Relaxed crystal structures

LaRhSe3 (Pnma), relaxed in r2SCAN:
{"group": "Pnma", "cell": {"a": 8.174, "b": 3.999, "c": 13.646}, "sites": [["La", "4c", 0.1051, 0.25, 0.1707], ["Rh", "4c", 0.329, 0.25, 0.951], ["Se", "4c", -0.0003, 0.25, 0.3994], ["Se", "4c", 0.1804, 0.25, 0.7884], ["Se", "4c", 0.3444, 0.25, 0.501]]}

LaIrSe3 (Pnma), relaxed in r2SCAN:
{"group": "Pnma", "cell": {"a": 8.265, "b": 3.998, "c": 13.565}, "sites": [["La", "4c", 0.1096, 0.25, 0.1705], ["Ir", "4c", 0.3253, 0.25, 0.9526], ["Se", "4c", 0.0045, 0.25, 0.4009], ["Se", "4c", 0.1764, 0.25, 0.7893], ["Se", "4c", 0.3466, 0.25, 0.5006]]}

AcIrSe3 (Pnma), relaxed in r2SCAN:
{"group": "Pnma", "cell": {"a": 8.374, "b": 4.05, "c": 13.942}, "sites": [["Ac", "4c", 0.1084, 0.25, 0.1698], ["Ir", "4c", 0.3291, 0.25, 0.9516], ["Se", "4c", 0.0016, 0.25, 0.4039], ["Se", "4c", 0.1809, 0.25, 0.792], ["Se", "4c", 0.3395, 0.25, 0.4992]]}

KTaSe3 (Pnma), relaxed in r2SCAN:
{"group": "Pnma", "cell": {"a": 9.542, "b": 3.684, "c": 15.25}, "sites": [["K", "4c", 0.0461, 0.25, 0.17], ["Ta", "4c", 0.3339, 0.25, 0.9302], ["Se", "4c", -0.0223, 0.25, 0.4027], ["Se", "4c", 0.2353, 0.25, 0.788], ["Se", "4c", 0.3155, 0.25, 0.5037]]}

BaTiSe3 (Cmc21), relaxed in r2SCAN:
{"group": "Cmc2_1", "cell": {"a": 7.094, "b": 12.298, "c": 6.052}, "sites": [["Ba", "4a", 0, 0.3361, 0.76], ["Ti", "4a", 0, 0.0244, 0.0182], ["Se", "4a", 0, 0.1719, 0.2746], ["Se", "8b", 0.2489, -0.0824, 0.2511]]}

RaHfSe3 (P63/mmc), relaxed in r2SCAN:
{"group": "P6_3/mmc", "cell": {"a": 7.299, "c": 6.399}, "sites": [["Ra", "2c", "1/3", "2/3", 0.25], ["Hf", "2a", 0, 0, 0], ["Se", "6h", 0.8312, 0.6624, 0.25]]}

RaHfSe3 (Pnma), relaxed in r2SCAN:
{"group": "Pnma", "cell": {"a": 6.528, "b": 7.339, "c": 12.48}, "sites": [["Ra", "4c", 0.2422, 0.25, 0.0867], ["Hf", "4c", 0.0867, 0.25, 0.7489], ["Se", "4c", 0.3313, 0.25, 0.5808], ["Se", "8d", 0.1701, -0.0008, 0.3359]]}

BaHfSe3 (Pnma), relaxed in r2SCAN:
{"group": "Pnma", "cell": {"a": 6.557, "b": 7.271, "c": 12.171}, "sites": [["Ba", "4c", 0.2438, 0.25, 0.0885], ["Hf", "4c", 0.1088, 0.25, 0.7486], ["Se", "4c", 0.352, 0.25, 0.5774], ["Se", "8d", 0.1498, 0.0004, 0.338]]}

RaHfSe3 (Pnma), relaxed in r2SCAN:
{"group": "Pnma", "cell": {"a": 9.278, "b": 4.053, "c": 15.322}, "sites": [["Ra", "4c", 0.0649, 0.25, 0.1735], ["Hf", "4c", 0.3394, 0.25, 0.942], ["Se", "4c", 0.2206, 0.25, 0.7914], ["Se", "4c", 0.325, 0.25, 0.5036], ["Se", "4c", 0.4763, 0.25, 0.102]]}

RaHfSe3 (C2/m), relaxed in r2SCAN:
{"group": "C2/m", "cell": {"a": 12.684, "b": 7.309, "c": 6.498, "beta": 98.29}, "sites": [["Ra", "4i", 0.3356, 0, 0.7597], ["Hf", "2a", 0, 0, 0], ["Hf", "2c", 0, 0, 0.5], ["Se", "4i", 0.1687, 0, 0.2976], ["Se", "8j", -0.0853, 0.2509, 0.2255]]}
